Relaxed crystal structures

K2BaPtSe5 (P21/m), relaxed in r2SCAN+rVV10:
{"group": "P2_1/m", "cell": {"a": 9.445, "b": 6.356, "c": 9.499, "beta": 116.65}, "sites": [["Pt", "2a", 0, 0, 0], ["Se", "2e", 0.1923, 0.25, -0.032], ["Se", "2e", -0.0079, 0.25, 0.2034], ["Se", "2e", 0.7938, 0.25, 0.8067], ["Se", "4f", 0.3449, 0.0615, 0.6572], ["K", "2e", 0.6121, 0.25, 0.0216], ["K", "2e", 0.9816, 0.25, 0.5923], ["Ba", "2e", 0.3635, 0.25, 0.3412]]}

K2PtSe6 (C2/c), no spin, relaxed in r2SCAN+rVV10:
{"group": "C2/c", "cell": {"a": 8.061, "b": 19.389, "c": 6.907, "beta": 96.46}, "sites": [["Pt", "4e", 0, 0.0413, 0.25], ["Se", "8f", 0.1797, 0.038, 0.9741], ["Se", "8f", 0.2155, 0.1209, 0.4069], ["Se", "8f", 0.1419, 0.2255, 0.23], ["K", "4e", 0, 0.1738, 0.75], ["K", "4e", 0.5, 0.0544, 0.75]]}

Rb2Be2PtSe4 (C2/m), relaxed in r2SCAN+rVV10:
{"group": "C2/m", "cell": {"a": 17.851, "b": 3.688, "c": 9.653, "beta": 137.88}, "sites": [["Pt", "2a", 0, 0, 0], ["Se", "4i", 0.6317, 0, 0.1324], ["Se", "4i", 0.872, 0, 0.211], ["Be", "4i", 0.315, 0, 0.0195], ["Rb", "4i", 0.6117, 0, 0.4595]]}

Rb2Be2PtSe4 (Cmc21), no spin, relaxed in r2SCAN+rVV10:
{"group": "Cmc2_1", "cell": {"a": 3.695, "b": 17.903, "c": 13.033}, "sites": [["Pt", "4a", 0, 0.1169, 0], ["Se", "4a", 0, 0.6932, 0.0708], ["Se", "4a", 0, 0.5383, 0.9356], ["Se", "4a", 0, 0.9046, 0.1113], ["Se", "4a", 0, 0.3297, 0.9044], ["Be", "4a", 0, 0.4273, 0.0178], ["Be", "4a", 0, 0.8081, 0.9995], ["Rb", "4a", 0, 0.3043, 0.2806], ["Rb", "4a", 0, 0.0612, 0.2447]]}

Cs2Be2PtSe4 (C2/m), relaxed in r2SCAN:
{"group": "C2/m", "cell": {"a": 18.247, "b": 3.741, "c": 10.057, "beta": 137.42}, "sites": [["Pt", "2a", 0, 0, 0], ["Se", "4i", 0.6247, 0, 0.1127], ["Se", "4i", 0.8663, 0, 0.2011], ["Be", "4i", 0.3163, 0, 0.0228], ["Cs", "4i", 0.6145, 0, 0.4614]]}

Cs2Be2PtSe4 (Cmc21), relaxed in r2SCAN+rVV10:
{"group": "Cmc2_1", "cell": {"a": 3.726, "b": 18.15, "c": 13.631}, "sites": [["Pt", "4a", 0, 0.1177, 0], ["Se", "4a", 0, 0.694, 0.065], ["Se", "4a", 0, 0.5396, 0.9408], ["Se", "4a", 0, 0.9046, 0.1036], ["Se", "4a", 0, 0.331, 0.9092], ["Be", "4a", 0, 0.4284, 0.0158], ["Be", "4a", 0, 0.8084, 0.9986], ["Cs", "4a", 0, 0.304, 0.2782], ["Cs", "4a", 0, 0.0618, 0.2419]]}

Cs2Be2PtSe4 (C2/m), no spin, relaxed in r2SCAN+rVV10:
{"group": "C2/m", "cell": {"a": 18.139, "b": 3.722, "c": 9.967, "beta": 137.71}, "sites": [["Pt", "2a", 0, 0, 0], ["Se", "4i", 0.6261, 0, 0.1157], ["Se", "4i", 0.8682, 0, 0.2044], ["Be", "4i", 0.3161, 0, 0.0227], ["Cs", "4i", 0.6156, 0, 0.4621]]}
